Relaxed point defects in YSc3O6 (Ia-3)

Each is one defect in a periodic cell, named by the atoms that it adds and removes. Nearby atoms may have rearranged, and its site needn't be the most stable one. Unless it was free, the lattice is the bulk crystal's, which may come from another functional.

One O vacancy (O47Sc24Y8, charge +2), loosely relaxed in r2SCAN:
79
Lattice="0 0 -10.0317 0 10.0317 0 10.0317 0 0" pbc="T T T"
Sc 7.497 2.184 -10.011
Y 0.009 5.046 -9.997
Sc 7.526 7.23 -10.011
Sc 2.526 7.801 -9.992
Y 5.034 10.023 -10.008
O 3.467 1.295 -9.064
O 6.508 3.7 -9.014
O 1.485 6.354 -8.984
O 8.557 8.722 -9.015
O 9.024 1.478 -8.71
O 1.022 3.502 -8.73
O 6.035 6.506 -8.712
O 3.98 8.555 -8.689
O 6.347 1.037 -8.564
O 3.685 3.978 -8.571
O 8.713 6.051 -8.527
O 1.3 9.05 -8.511
Sc 5.052 2.544 -7.871
Sc 0.004 7.518 -7.832
Sc 2.222 5.028 -7.526
Sc 7.224 5.02 -7.521
Sc 2.81 10.013 -7.534
Sc 7.812 10.03 -7.546
Sc 0 2.515 -7.208
Sc 5.018 7.518 -7.218
O 8.711 3.974 -6.491
O 3.702 6.035 -6.485
O 6.326 9.015 -6.493
O 4.065 1.478 -6.406
O 1.358 1.066 -6.327
O 6.033 3.539 -6.341
O 1.019 6.517 -6.324
O 8.998 8.533 -6.335
O 1.504 3.724 -6.065
O 8.547 1.287 -6.043
O 6.519 6.349 -6.047
O 3.507 8.708 -6.043
Sc 2.696 2.285 -5.213
Y 9.98 9.932 -5.091
Sc 7.516 2.777 -5.034
Y 0.008 5.013 -5.017
Y 5.062 5.054 -4.993
Sc 2.51 7.217 -5.02
Sc 7.496 7.818 -5.006
Y 4.985 9.998 -5.007
O 6.429 1.318 -3.994
O 3.564 3.725 -4.016
O 8.537 6.31 -3.98
O 1.469 8.776 -3.975
O 9.177 3.32 -3.758
O 3.992 6.523 -3.684
O 6.037 8.54 -3.692
O 3.477 1.068 -3.639
O 6.397 3.97 -3.53
O 1.315 6.069 -3.533
O 8.716 9.026 -3.525
Sc 4.996 2.522 -2.83
Sc 10.021 7.518 -2.793
Sc 7.193 0.008 -2.505
Sc 2.81 5.04 -2.511
Sc 7.809 5.063 -2.484
Sc 2.29 9.874 -2.442
Sc 5.044 7.506 -2.191
Sc 9.897 2.611 -2.045
O 8.665 1.037 -1.458
O 1.301 4.025 -1.477
O 6.344 6.032 -1.49
O 3.744 8.989 -1.47
O 1.422 1.326 -1.286
O 6.001 1.488 -1.327
O 3.975 3.546 -1.346
O 9.002 6.511 -1.309
O 1.06 8.504 -1.286
O 8.537 3.717 -1.016
O 3.534 6.34 -1.017
O 6.511 8.709 -1.024
Sc 2.504 2.812 -0.041
Y 5.013 5.016 0
Y 0.002 10.029 -0.022

One O vacancy (O47Sc24Y8, charge +1, atomic moments summing to 0.5 μB), loosely relaxed in r2SCAN:
79
Lattice="0 0 -10.0317 0 10.0317 0 10.0317 0 0" pbc="T T T"
Sc 7.513 2.188 -10.022
Y 0.005 5.025 -10.018
Sc 7.528 7.222 -10.025
Sc 2.517 7.809 -10.009
Y 5.028 10.026 -10.019
O 3.498 1.306 -9.039
O 6.506 3.695 -9.014
O 1.483 6.343 -8.996
O 8.551 8.715 -9.01
O 9.02 1.48 -8.708
O 1.024 3.513 -8.724
O 6.038 6.504 -8.716
O 3.986 8.548 -8.702
O 6.345 1.03 -8.556
O 3.692 3.983 -8.563
O 8.714 6.045 -8.538
O 1.313 9.027 -8.532
Sc 5.033 2.525 -7.851
Sc 0.003 7.524 -7.829
Sc 7.828 0.004 -7.53
Sc 2.214 5.019 -7.528
Sc 7.221 5.018 -7.524
Sc 2.811 10.023 -7.53
Sc 0 2.513 -7.213
Sc 5.02 7.521 -7.22
O 8.711 3.985 -6.497
O 3.699 6.039 -6.498
O 6.334 9.014 -6.5
O 1.339 1.041 -6.421
O 4.019 1.486 -6.369
O 6.034 3.538 -6.343
O 1.023 6.51 -6.334
O 9.018 8.558 -6.327
O 1.496 3.71 -6.057
O 8.548 1.312 -6.035
O 6.514 6.347 -6.044
O 3.521 8.709 -6.043
Sc 2.593 2.242 -5.113
Sc 7.514 2.802 -5.023
Y 0.006 5.015 -5.017
Y 5.037 5.036 -5.008
Sc 2.509 7.218 -5.021
Sc 7.516 7.832 -5.013
Y 5.001 10.018 -5.014
Y 10.012 10.003 -5.033
O 6.464 1.321 -3.993
O 3.543 3.71 -4.011
O 8.542 6.33 -3.991
O 1.481 8.747 -3.985
O 9.045 3.476 -3.709
O 3.991 6.512 -3.692
O 6.038 8.544 -3.696
O 3.581 1.043 -3.586
O 6.351 3.982 -3.529
O 1.32 6.057 -3.535
O 8.712 9.016 -3.523
Sc 4.998 2.51 -2.826
Sc 10.024 7.518 -2.806
Sc 7.205 0.004 -2.508
Sc 2.809 5.025 -2.513
Sc 7.826 5.03 -2.507
Sc 2.25 9.938 -2.464
Sc 5.035 7.509 -2.2
Sc 9.961 2.552 -2.144
O 8.686 1.029 -1.469
O 1.304 4.002 -1.493
O 6.343 6.031 -1.493
O 3.719 8.996 -1.48
O 6.017 1.487 -1.325
O 3.979 3.537 -1.338
O 9.006 6.499 -1.318
O 1.043 8.518 -1.302
O 1.455 1.325 -1.158
O 8.558 3.686 -1.032
O 3.533 6.336 -1.022
O 6.506 8.707 -1.026
Sc 2.504 2.809 -0.027
Y 5.017 5.012 -0.005
Y 0.003 10.03 -0.012

One Y vacancy (O48Sc24Y7, charge -3), relaxed in r2SCAN:
79
Lattice="0 0 -10.0317 0 10.0317 0 10.0317 0 0" pbc="T T T"
Sc 7.556 7.246 -10.017
Sc 2.421 7.901 -10.012
O 3.543 1.333 -9.002
O 6.495 3.676 -9.02
O 1.487 6.324 -9.033
O 8.453 8.644 -8.933
O 1.034 3.546 -8.703
O 6.043 6.487 -8.709
O 4.041 8.558 -8.706
O 8.933 1.582 -8.647
O 8.706 5.995 -8.558
O 6.323 1.001 -8.548
O 3.711 4.008 -8.527
O 1.39 8.933 -8.453
Sc 10.013 7.615 -7.9
Sc 5.027 2.5 -7.847
Sc 7.9 0.023 -7.616
Sc 2.786 10.018 -7.556
Sc 2.189 5.027 -7.536
Sc 7.222 4.993 -7.548
Sc 10.015 2.48 -7.25
Sc 5.041 7.546 -7.222
O 1.333 1.035 -6.491
O 8.708 3.992 -6.488
O 3.701 6.045 -6.507
O 6.358 9.02 -6.499
O 1.014 6.498 -6.358
O 4.006 1.507 -6.324
O 6.044 3.527 -6.333
O 9.032 8.547 -6.324
O 8.559 1.33 -5.998
O 1.507 3.712 -6.028
O 6.508 6.332 -6.046
O 3.548 8.71 -6.043
Y 0.003 0.002 -5.02
Y 5.017 0.002 -5.018
Sc 2.499 2.19 -5.008
Sc 7.546 2.813 -4.995
Y 0 5.016 -5.018
Y 5.017 5.018 -5.019
Sc 2.489 7.224 -5.043
Sc 7.534 7.845 -5.029
O 6.486 1.327 -3.993
O 3.528 3.703 -3.991
O 8.528 6.324 -4.009
O 1.475 8.706 -4.038
O 1.001 1.49 -3.712
O 9.019 3.537 -3.677
O 3.989 6.508 -3.704
O 6.027 8.527 -3.713
O 1.326 6.043 -3.55
O 3.676 1.015 -3.539
O 6.331 3.989 -3.53
O 8.701 9.003 -3.548
Sc 4.992 2.488 -2.813
Sc 0.017 7.556 -2.79
Sc 7.246 0.018 -2.481
Sc 2.812 5.042 -2.491
Sc 7.844 5.008 -2.502
Sc 2.135 10.011 -2.42
Sc 5.009 7.536 -2.191
Sc 0.023 2.422 -2.135
O 8.643 1.104 -1.585
O 1.329 4.042 -1.478
O 6.322 6.028 -1.511
O 3.711 9.032 -1.488
O 1.102 8.451 -1.391
O 5.996 1.477 -1.33
O 3.991 3.549 -1.326
O 9 6.489 -1.335
O 1.581 1.389 -1.105
O 8.545 3.713 -1.004
O 3.538 6.359 -1.016
O 6.491 8.701 -1.034
Y 5.016 0.003 -0.003
Sc 7.616 2.136 -0.024
Sc 2.477 2.786 -0.021
Y -0.001 5.016 -0.002
Y 5.018 5.017 -0.002

One Y vacancy (O48Sc24Y7, charge -2, atomic moments summing to 0.8 μB), relaxed in r2SCAN:
79
Lattice="0 0 -10.0317 0 10.0317 0 10.0317 0 0" pbc="T T T"
Sc 7.547 7.238 -10.03
Sc 2.438 7.888 -10.02
O 3.543 1.334 -9.005
O 6.497 3.678 -9.019
O 1.488 6.328 -9.03
O 8.464 8.644 -8.933
O 1.032 3.546 -8.703
O 6.043 6.495 -8.714
O 4.027 8.559 -8.707
O 8.932 1.573 -8.644
O 8.706 6.006 -8.56
O 6.327 1.006 -8.548
O 3.708 4.005 -8.529
O 1.391 8.935 -8.465
Sc 10.018 7.597 -7.889
Sc 5.026 2.507 -7.841
Sc 7.886 0.017 -7.599
Sc 2.194 5.028 -7.53
Sc 7.218 4.996 -7.543
Sc 2.798 10.031 -7.545
Sc 10.029 2.491 -7.237
Sc 5.039 7.541 -7.221
O 1.333 1.033 -6.49
O 8.71 3.993 -6.495
O 3.701 6.048 -6.505
O 6.355 9.018 -6.5
O 1.016 6.499 -6.356
O 4.004 1.508 -6.326
O 6.048 3.53 -6.334
O 9.029 8.547 -6.329
O 8.56 1.329 -6.012
O 1.507 3.71 -6.03
O 6.505 6.333 -6.048
O 3.541 8.712 -6.042
Y 0.002 0.003 -5.017
Y 5.017 0.003 -5.019
Sc 2.506 2.196 -5.008
Sc 7.541 2.814 -4.998
Y 0.002 5.016 -5.019
Y 5.016 5.016 -5.02
Sc 2.493 7.219 -5.04
Sc 7.529 7.84 -5.029
O 6.494 1.323 -3.993
O 3.53 3.703 -3.987
O 8.529 6.326 -4.007
O 1.475 8.706 -4.027
O 1.006 1.491 -3.707
O 9.017 3.536 -3.681
O 3.987 6.504 -3.702
O 6.03 8.528 -3.711
O 3.678 1.016 -3.537
O 6.333 3.988 -3.532
O 1.321 6.042 -3.542
O 8.701 9.003 -3.547
Sc 4.995 2.493 -2.818
Sc 0.006 7.547 -2.798
Sc 7.239 0.007 -2.491
Sc 2.813 5.039 -2.495
Sc 7.841 5.007 -2.507
Sc 2.145 10.017 -2.439
Sc 5.007 7.53 -2.195
Sc 0.014 2.438 -2.149
O 8.644 1.102 -1.572
O 1.327 4.026 -1.477
O 6.326 6.03 -1.509
O 3.706 9.03 -1.49
O 1.102 8.464 -1.392
O 6.007 1.476 -1.331
O 3.991 3.541 -1.324
O 9.002 6.49 -1.335
O 1.568 1.391 -1.103
O 8.546 3.707 -1.007
O 3.537 6.355 -1.019
O 6.491 8.702 -1.034
Y 5.018 0.002 -0.002
Sc 7.597 2.146 -0.02
Sc 2.488 2.798 -0.008
Y 0.001 5.017 -0.002
Y 5.017 5.017 -0.001

One Sc vacancy (O48Sc23Y8, charge -3), loosely relaxed in r2SCAN:
79
Lattice="0 0 -10.0317 0 10.0317 0 10.0317 0 0" pbc="T T T"
Y 0.048 0.007 -9.972
Sc 7.492 2.169 -10.03
Sc 2.546 2.821 -10.027
Y 5 5.066 -10.016
Sc 7.525 7.211 -10.023
Sc 2.489 7.845 -9.966
Y 4.965 9.972 -9.926
O 3.718 1.502 -9.183
O 6.495 3.69 -9.038
O 1.498 6.27 -9.032
O 8.504 8.718 -9.019
O 4.119 8.262 -8.843
O 8.999 1.496 -8.703
O 1.026 3.514 -8.709
O 6.121 6.443 -8.682
O 3.685 4.063 -8.552
O 8.74 6.022 -8.56
O 1.256 8.867 -8.641
O 6.355 1.011 -8.529
Sc 4.968 2.499 -7.867
Sc 0.028 7.531 -7.849
Sc 7.835 0 -7.524
Sc 2.187 5.015 -7.523
Sc 7.22 5.017 -7.524
Sc 0.027 2.501 -7.198
Sc 4.969 7.532 -7.181
O 8.738 4.01 -6.485
O 3.684 5.972 -6.496
O 6.354 9.02 -6.52
O 1.255 1.166 -6.405
O 6.12 3.59 -6.367
O 1.025 6.518 -6.338
O 8.999 8.535 -6.343
O 4.118 1.769 -6.206
O 8.504 1.313 -6.03
O 1.498 3.762 -6.015
O 6.495 6.343 -6.007
O 3.718 8.53 -5.865
Y 4.966 0.063 -5.124
Sc 2.489 2.189 -5.083
Y 0.048 10.027 -5.074
Sc 7.525 2.82 -5.027
Y 0.002 5.041 -5.01
Y 4.998 4.964 -5.033
Sc 2.546 7.21 -5.02
Sc 7.492 7.864 -5.015
O 6.493 1.338 -3.986
O 3.512 3.692 -3.965
O 8.525 6.35 -3.99
O 1.481 8.701 -4.005
O 9.012 3.539 -3.692
O 4.013 6.455 -3.68
O 6.016 8.592 -3.7
O 0.996 1.451 -3.649
O 3.68 1.009 -3.53
O 6.335 3.985 -3.524
O 1.307 6.046 -3.505
O 8.699 9.025 -3.544
Sc 4.993 2.483 -2.81
Sc 10.029 7.553 -2.821
Sc 2.184 0.002 -2.508
Sc 7.181 0.001 -2.508
Sc 2.821 5.015 -2.507
Sc 7.825 5.015 -2.509
Sc 10.027 2.479 -2.194
Sc 4.992 7.549 -2.206
O 8.698 1.007 -1.47
O 1.306 3.985 -1.512
O 6.335 6.047 -1.494
O 3.68 9.023 -1.486
O 0.995 8.583 -1.367
O 6.018 1.443 -1.316
O 4.013 3.575 -1.335
O 9.012 6.49 -1.325
O 1.48 1.332 -1.01
O 8.525 3.682 -1.027
O 3.512 6.339 -1.05
O 6.492 8.695 -1.03
Y 0.002 4.989 -0.005

One Sc vacancy (O48Sc23Y8, charge -2, atomic moments summing to 0.9 μB), loosely relaxed in r2SCAN:
79
Lattice="0 0 -10.0317 0 10.0317 0 10.0317 0 0" pbc="T T T"
Y 0.056 0.024 -9.978
Sc 7.501 2.171 -10.03
Sc 2.539 2.828 -10.028
Y 10.017 4.976 -10.029
Y 5.007 5.058 -10.03
Sc 2.446 7.817 -10.02
Y 4.971 9.992 -9.938
O 3.717 1.493 -9.17
O 6.499 3.704 -9.031
O 1.48 6.268 -9.037
O 8.533 8.722 -9.026
O 4.08 8.245 -8.804
O 9.004 1.497 -8.703
O 1.029 3.512 -8.706
O 6.087 6.499 -8.698
O 3.69 4.069 -8.562
O 8.715 6.031 -8.556
O 1.293 8.868 -8.648
O 6.357 1.011 -8.533
Sc 4.984 2.518 -7.89
Sc 0.027 7.522 -7.846
Sc 7.844 0.001 -7.525
Sc 2.191 5.012 -7.524
Sc 7.222 5.017 -7.518
Sc 0.028 2.501 -7.197
Sc 4.994 7.505 -7.125
O 8.723 4.011 -6.494
O 3.686 5.965 -6.482
O 6.36 9.019 -6.517
O 1.277 1.163 -6.408
O 6.106 3.563 -6.357
O 1.029 6.521 -6.343
O 9.007 8.535 -6.349
O 4.108 1.78 -6.222
O 8.517 1.311 -6.03
O 1.489 3.763 -6.012
O 6.494 6.335 -6.012
O 3.721 8.536 -5.874
Y 4.974 0.06 -5.117
Sc 2.465 2.2 -5.058
Y 0.057 10.022 -5.075
Sc 7.53 2.811 -5.017
Y 4.999 4.957 -5.021
Y 10.024 5.045 -5.016
Sc 2.537 7.201 -5.012
Sc 7.504 7.866 -5.012
O 6.492 1.334 -3.985
O 3.511 3.688 -3.962
O 8.522 6.351 -3.99
O 1.489 8.698 -4.002
O 9.014 3.54 -3.695
O 4.01 6.456 -3.679
O 6.017 8.595 -3.703
O 0.997 1.453 -3.65
O 8.701 9.026 -3.551
O 3.681 1.008 -3.537
O 6.334 3.978 -3.517
O 1.306 6.044 -3.513
Sc 4.995 2.48 -2.805
Sc 10.022 7.548 -2.827
Sc 2.191 0.003 -2.511
Sc 7.188 0.002 -2.508
Sc 2.814 5.011 -2.507
Sc 7.822 5.015 -2.511
Sc 10.026 2.484 -2.196
Sc 4.996 7.551 -2.217
O 8.703 1.007 -1.464
O 1.303 3.989 -1.503
O 6.336 6.057 -1.498
O 3.677 9.016 -1.466
O 0.989 8.58 -1.366
O 6.017 1.44 -1.311
O 4.009 3.571 -1.333
O 9.015 6.488 -1.324
O 1.492 1.334 -1.015
O 8.519 3.68 -1.031
O 3.517 6.34 -1.047
O 6.487 8.703 -1.023
Sc 7.534 7.227 -0.01

One interstitial O atom (O49Sc24Y8, charge -1, atomic moments summing to 0.9 μB), loosely relaxed in r2SCAN:
81
Lattice="0 0 -10.0317 0 10.0317 0 10.0317 0 0" pbc="T T T"
Y 0.083 0.08 -9.906
Sc 2.466 2.787 -9.922
O 3.752 1.377 -9.124
O 6.488 3.699 -9.025
O 1.495 6.333 -9.045
O 8.557 8.729 -9.002
O 8.866 1.537 -8.709
O 0.951 3.737 -8.7
O 6.018 6.523 -8.73
O 3.996 8.572 -8.734
O 8.686 6.048 -8.579
O 6.338 0.993 -8.548
O 1.38 1.336 -8.495
O 3.669 3.995 -8.532
O 1.342 8.854 -8.51
Sc 5.045 2.497 -7.873
Sc 10.018 7.507 -7.825
Sc 2.816 0.071 -7.637
Sc 7.822 0.013 -7.534
Sc 2.17 5.04 -7.541
Sc 7.225 5.006 -7.532
Sc 0.078 2.472 -7.309
Sc 4.992 7.539 -7.225
O 8.702 4.012 -6.507
O 3.688 6.049 -6.509
O 6.334 9.001 -6.514
O 3.98 1.496 -6.384
O 6.046 3.528 -6.35
O 1.347 0.925 -6.343
O 1.017 6.48 -6.335
O 9 8.532 -6.32
O 8.567 1.317 -6.051
O 1.501 3.653 -6.056
O 6.489 6.33 -6.052
O 3.532 8.709 -6.047
Sc 7.54 2.813 -5.053
Y 5.009 0.004 -5.047
Sc 2.513 2.179 -5.004
Y 0.01 4.98 -5.024
Y 5.001 5.001 -5.043
Sc 2.509 7.23 -5.036
Sc 7.51 7.809 -5.027
Y 9.976 10.018 -4.964
O 6.515 1.315 -4.018
O 3.528 3.686 -3.996
O 8.546 6.317 -4.016
O 1.471 8.702 -3.983
O 1.018 1.481 -3.688
O 9.004 3.51 -3.703
O 3.989 6.49 -3.714
O 6.025 8.543 -3.721
O 3.698 1.017 -3.546
O 6.326 3.99 -3.546
O 1.315 6.029 -3.521
O 8.691 8.978 -3.513
Sc 5.006 2.507 -2.812
Sc 0.009 7.53 -2.808
Sc 7.233 0.009 -2.511
Sc 2.808 4.99 -2.499
Sc 7.812 5.015 -2.532
Sc 2.198 10.023 -2.504
Sc 10.029 2.503 -2.197
Sc 5.013 7.51 -2.232
O 8.737 1.015 -1.467
O 1.31 3.989 -1.488
O 6.319 6.024 -1.5
O 3.707 8.997 -1.512
O 6.056 1.468 -1.359
O 8.975 6.535 -1.354
O 3.984 3.523 -1.32
O 1.021 8.577 -1.302
O 1.516 1.342 -1.069
O 6.531 8.69 -1.068
O 8.537 3.709 -1.048
O 3.523 6.331 -1.04
Y 10.023 5.072 -0.055
Sc 7.514 2.21 -0.027
Y 4.992 5.013 -0.002
Sc 7.527 7.232 -0.001
Sc 2.498 7.824 -0.004
Y 5.073 9.996 -0.032

One interstitial Y atom (O48Sc24Y9, charge +2, atomic moments summing to 0.9 μB), relaxed in r2SCAN:
81
Lattice="0 0 -10.0317 0 10.0317 0 10.0317 0 0" pbc="T T T"
Y 9.993 0.021 -10.026
Y 0.022 5.006 -9.999
O 6.483 3.704 -9.055
O 8.401 8.798 -9.075
O 3.521 1.352 -9.025
O 1.593 6.325 -8.986
O 5.999 6.629 -8.805
O 3.898 8.613 -8.754
O 8.989 1.575 -8.716
O 1.056 3.526 -8.688
O 6.299 1.096 -8.612
O 3.719 4.009 -8.565
O 1.306 9.047 -8.563
O 8.855 6.034 -8.421
Sc 4.966 2.511 -7.851
Sc 0.349 7.462 -7.79
Sc 7.783 0.28 -7.565
Sc 2.777 0.086 -7.544
Sc 7.26 4.736 -7.484
Sc 2.239 4.927 -7.502
Y 7.522 7.524 -7.521
Sc 4.666 7.583 -7.258
Sc 0.048 2.504 -7.194
O 6.188 9.015 -6.631
O 1.296 1.004 -6.483
O 3.708 5.998 -6.484
O 3.959 1.488 -6.358
O 8.746 3.92 -6.436
O 6.058 3.439 -6.331
O 1.117 6.431 -6.294
O 9.048 8.412 -6.236
O 3.422 8.719 -6.061
O 8.563 1.309 -5.993
O 1.494 3.661 -6.021
O 6.646 6.249 -5.967
Y 4.993 0.007 -5.048
Sc 2.509 2.182 -4.99
Sc 7.541 2.783 -4.957
Y 0.03 4.975 -4.98
Y 5.053 4.993 -5.023
Y 10.027 10.005 -4.996
Sc 2.511 7.19 -4.937
Sc 7.554 7.771 -4.672
O 6.477 1.305 -4.014
O 3.546 3.684 -4.004
O 1.489 8.691 -3.964
O 8.608 6.294 -3.898
O 1.013 1.47 -3.684
O 9.021 3.512 -3.663
O 4.015 6.476 -3.71
O 5.99 8.573 -3.695
O 3.682 1.015 -3.543
O 6.355 3.966 -3.524
O 1.351 6.024 -3.516
O 8.712 8.984 -3.443
Sc 4.99 2.512 -2.836
Sc 0.076 7.507 -2.786
Sc 2.177 0.029 -2.51
Sc 7.192 0.076 -2.514
Sc 7.856 4.936 -2.5
Sc 2.836 4.984 -2.506
Sc 0.025 2.501 -2.18
Sc 4.94 7.539 -2.227
O 6.336 6.061 -1.571
O 8.691 1.048 -1.491
O 1.333 3.998 -1.472
O 3.663 9.022 -1.5
O 6.024 1.5 -1.353
O 4.003 3.545 -1.331
O 9.058 6.473 -1.319
O 1.002 8.569 -1.304
O 3.527 6.352 -1.051
O 6.44 8.75 -1.113
O 1.47 1.33 -1.011
O 8.57 3.707 -1
Sc 7.495 7.273 -0.338
Sc 7.507 2.229 -0.058
Sc 2.505 7.854 -0.079
Y 4.985 0.036 -0.034
Sc 2.505 2.831 -0.024
Y 5.021 5.042 -0.016

One interstitial Sc atom (O48Sc25Y8, charge +2, atomic moments summing to 0.8 μB), relaxed in r2SCAN:
81
Lattice="0 0 -10.0317 0 10.0317 0 10.0317 0 0" pbc="T T T"
Y 9.982 0.004 -10.028
Y 0.005 5.006 -9.986
O 3.525 1.347 -9.025
O 6.48 3.704 -9.049
O 1.556 6.328 -8.989
O 8.403 8.735 -9
O 6.083 6.632 -8.755
O 8.991 1.541 -8.713
O 1.045 3.527 -8.687
O 3.919 8.587 -8.744
O 6.306 1.079 -8.585
O 3.71 4.013 -8.559
O 1.305 9.047 -8.564
O 8.786 6.092 -8.414
Sc 4.974 2.516 -7.849
Sc 0.28 7.481 -7.802
Sc 2.788 0.067 -7.544
Sc 7.794 0.221 -7.546
Sc 7.252 4.793 -7.501
Sc 2.226 4.946 -7.503
Sc 7.523 7.523 -7.523
Sc 0.041 2.498 -7.197
Sc 4.735 7.564 -7.244
O 6.259 8.955 -6.635
O 1.305 1.001 -6.487
O 8.74 3.935 -6.462
O 3.709 5.999 -6.483
O 3.971 1.486 -6.359
O 6.055 3.473 -6.333
O 1.095 6.458 -6.302
O 8.963 8.412 -6.29
O 3.459 8.717 -6.057
O 8.567 1.31 -5.997
O 1.491 3.666 -6.021
O 6.644 6.311 -6.046
Y 5.01 0.006 -5.06
Sc 2.513 2.183 -4.996
Sc 7.541 2.794 -4.972
Y 0.02 4.986 -4.993
Y 5.065 5.011 -5.019
Sc 2.515 7.195 -4.952
Y 0.001 9.993 -5.013
Sc 7.545 7.788 -4.726
O 6.482 1.314 -4.016
O 3.556 3.691 -4.007
O 1.486 8.688 -3.973
O 8.581 6.3 -3.92
O 1.01 1.459 -3.69
O 9.021 3.518 -3.668
O 4.016 6.483 -3.704
O 5.995 8.576 -3.696
O 3.69 1.011 -3.553
O 6.356 3.975 -3.528
O 1.347 6.024 -3.523
O 8.712 8.988 -3.472
Sc 4.995 2.514 -2.833
Sc 0.063 7.505 -2.794
Sc 2.181 0.023 -2.513
Sc 7.194 0.069 -2.516
Sc 7.852 4.944 -2.498
Sc 2.834 4.991 -2.502
Sc 0.02 2.499 -2.18
Sc 4.952 7.542 -2.221
O 8.69 1.038 -1.487
O 1.326 4.003 -1.462
O 6.334 6.058 -1.543
O 3.668 9.021 -1.493
O 6.025 1.495 -1.346
O 4.006 3.556 -1.324
O 9.052 6.469 -1.319
O 0.999 8.561 -1.31
O 6.466 8.744 -1.094
O 1.46 1.322 -1.007
O 8.564 3.7 -0.999
O 3.53 6.357 -1.041
Sc 7.503 7.256 -0.288
Sc 2.5 7.851 -0.063
Y 4.994 0.026 -0.022
Sc 7.506 2.22 -0.043
Sc 2.502 2.829 -0.019
Y 5.016 5.053 -0.001

O in place of one Y atom (O49Sc24Y7, charge +1, atomic moments summing to 1.7 μB), loosely relaxed in r2SCAN:
80
Lattice="0 0 -10.0317 0 10.0317 0 10.0317 0 0" pbc="T T T"
Y 5.043 10.002 -10.028
Sc 2.544 2.882 -9.918
O 0.199 0.551 -9.752
O 3.55 1.328 -9.041
O 9.354 1.32 -8.954
O 6.512 3.688 -9.045
O 1.492 6.342 -9.013
O 8.479 8.605 -8.949
O 1.023 3.597 -8.661
O 6.037 6.492 -8.743
O 4.015 8.566 -8.704
O 6.484 1.045 -8.612
O 8.712 6.115 -8.574
O 3.695 3.984 -8.538
O 1.396 8.972 -8.473
Sc 0.088 7.554 -7.855
Sc 5.072 2.51 -7.848
Sc 7.214 5.027 -7.555
Sc 2.839 0.005 -7.517
Sc 2.199 5.05 -7.505
Sc 7.817 9.966 -7.492
Sc 0.12 2.562 -7.155
Sc 5.008 7.516 -7.236
O 8.738 4.005 -6.56
O 3.699 6.034 -6.507
O 6.335 9.018 -6.517
O 1.359 1.04 -6.435
O 6.056 3.547 -6.372
O 9.009 8.544 -6.361
O 4.023 1.498 -6.342
O 1.034 6.495 -6.345
O 8.589 1.35 -6.188
O 6.49 6.334 -6.067
O 1.484 3.686 -6.002
O 3.54 8.694 -6.041
Sc 7.507 2.805 -5.055
Y 10.011 0.015 -5.013
Sc 2.531 2.168 -4.96
Y 5.014 5.011 -5.023
Y 10.009 5.046 -5.023
Sc 2.516 7.202 -5.026
Sc 7.508 7.809 -5.019
Y 4.997 10.013 -5.002
O 6.51 1.306 -4.046
O 3.528 3.685 -3.985
O 8.51 6.322 -4.014
O 1.476 8.702 -4.046
O 8.991 3.521 -3.745
O 3.97 6.478 -3.699
O 6.017 8.509 -3.715
O 6.331 3.966 -3.565
O 8.696 8.991 -3.578
O 3.671 0.998 -3.519
O 1.031 1.413 -3.546
O 1.298 6.021 -3.517
Sc 4.986 2.497 -2.831
Sc 10.022 7.539 -2.789
Sc 2.789 5 -2.5
Sc 7.803 5.015 -2.546
Sc 2.125 9.882 -2.518
Sc 7.225 10.017 -2.535
Sc 9.891 2.513 -2.22
Sc 4.977 7.512 -2.217
O 8.575 1.132 -1.621
O 6.307 6.024 -1.528
O 3.699 9.031 -1.479
O 1.328 3.873 -1.446
O 8.985 6.466 -1.358
O 1.088 8.495 -1.394
O 5.973 1.476 -1.346
O 3.972 3.507 -1.305
O 8.528 3.731 -1.03
O 3.507 6.334 -1.03
O 6.507 8.694 -1.042
O 1.013 1.322 -0.516
Sc 7.489 2.164 -0.162
Sc 7.488 7.175 -0.097
Y 0.014 5.037 -0.031
Y 5.006 5.018 -0.02
Sc 2.457 7.885 -0.021

O in place of one Y atom (O49Sc24Y7, charge -1), loosely relaxed in r2SCAN:
80
Lattice="0 0 -10.0317 0 10.0317 0 10.0317 0 0" pbc="T T T"
Sc 2.522 2.841 -9.936
O 0.81 0.521 -9.604
O 3.595 1.369 -8.981
O 6.472 3.672 -9.017
O 1.423 6.472 -9.007
O 8.478 8.654 -8.947
O 1.434 9.375 -8.942
O 1.027 3.61 -8.682
O 6.031 6.499 -8.736
O 3.936 8.549 -8.702
O 6.297 0.983 -8.554
O 8.849 1.644 -8.61
O 3.676 4.022 -8.55
O 8.714 6.008 -8.549
Sc 5.049 2.508 -7.853
Sc 9.907 7.569 -7.94
Sc 7.872 0.035 -7.61
Sc 2.872 0.086 -7.506
Sc 7.203 4.985 -7.542
Sc 2.16 5.061 -7.514
Sc 9.995 2.491 -7.244
Sc 5.017 7.535 -7.242
O 1.324 0.998 -6.487
O 8.689 3.992 -6.494
O 3.685 6.044 -6.51
O 6.342 9.008 -6.514
O 0.993 6.515 -6.37
O 3.989 1.496 -6.323
O 6.035 3.524 -6.338
O 9.045 8.558 -6.349
O 6.488 6.323 -6.065
O 3.516 8.716 -6.055
O 8.554 1.326 -5.992
O 1.504 3.701 -6.016
Sc 7.52 7.835 -5.055
Y 10.004 0.008 -4.997
Sc 2.492 2.177 -4.977
Sc 7.513 2.8 -5.011
Y 5.005 5.004 -5.025
Y 10.013 5.016 -5.041
Sc 2.488 7.198 -5.049
Y 5.019 10.013 -5.01
O 1.465 8.68 -4.067
O 6.478 1.309 -3.993
O 3.527 3.667 -3.984
O 8.507 6.312 -4.025
O 9.005 3.515 -3.693
O 3.96 6.469 -3.707
O 6.023 8.496 -3.731
O 1.034 1.432 -3.581
O 8.684 8.986 -3.56
O 3.667 0.983 -3.522
O 6.319 3.976 -3.533
O 1.298 5.988 -3.529
Sc 4.998 2.464 -2.81
Sc 10.004 7.514 -2.822
Sc 7.241 0.003 -2.481
Sc 2.787 4.968 -2.512
Sc 7.812 5.018 -2.519
Sc 2.135 9.881 -2.509
Sc 9.912 2.468 -2.191
Sc 5.025 7.499 -2.238
O 8.625 1.104 -1.572
O 6.317 6.024 -1.521
O 1.121 8.391 -1.463
O 3.723 8.977 -1.53
O 1.324 3.86 -1.446
O 5.979 1.447 -1.328
O 3.969 3.493 -1.303
O 8.983 6.486 -1.342
O 8.526 3.731 -1.013
O 3.511 6.286 -1.043
O 6.481 8.69 -1.044
O 1.555 1.058 -0.76
Sc 2.49 7.83 -0.132
Sc 7.569 2.142 -0.025
Y 0.007 5.027 -0.033
Y 5.03 5 -0.022
Sc 7.535 7.258 -0.011
Y 5.005 10.005 -0.007
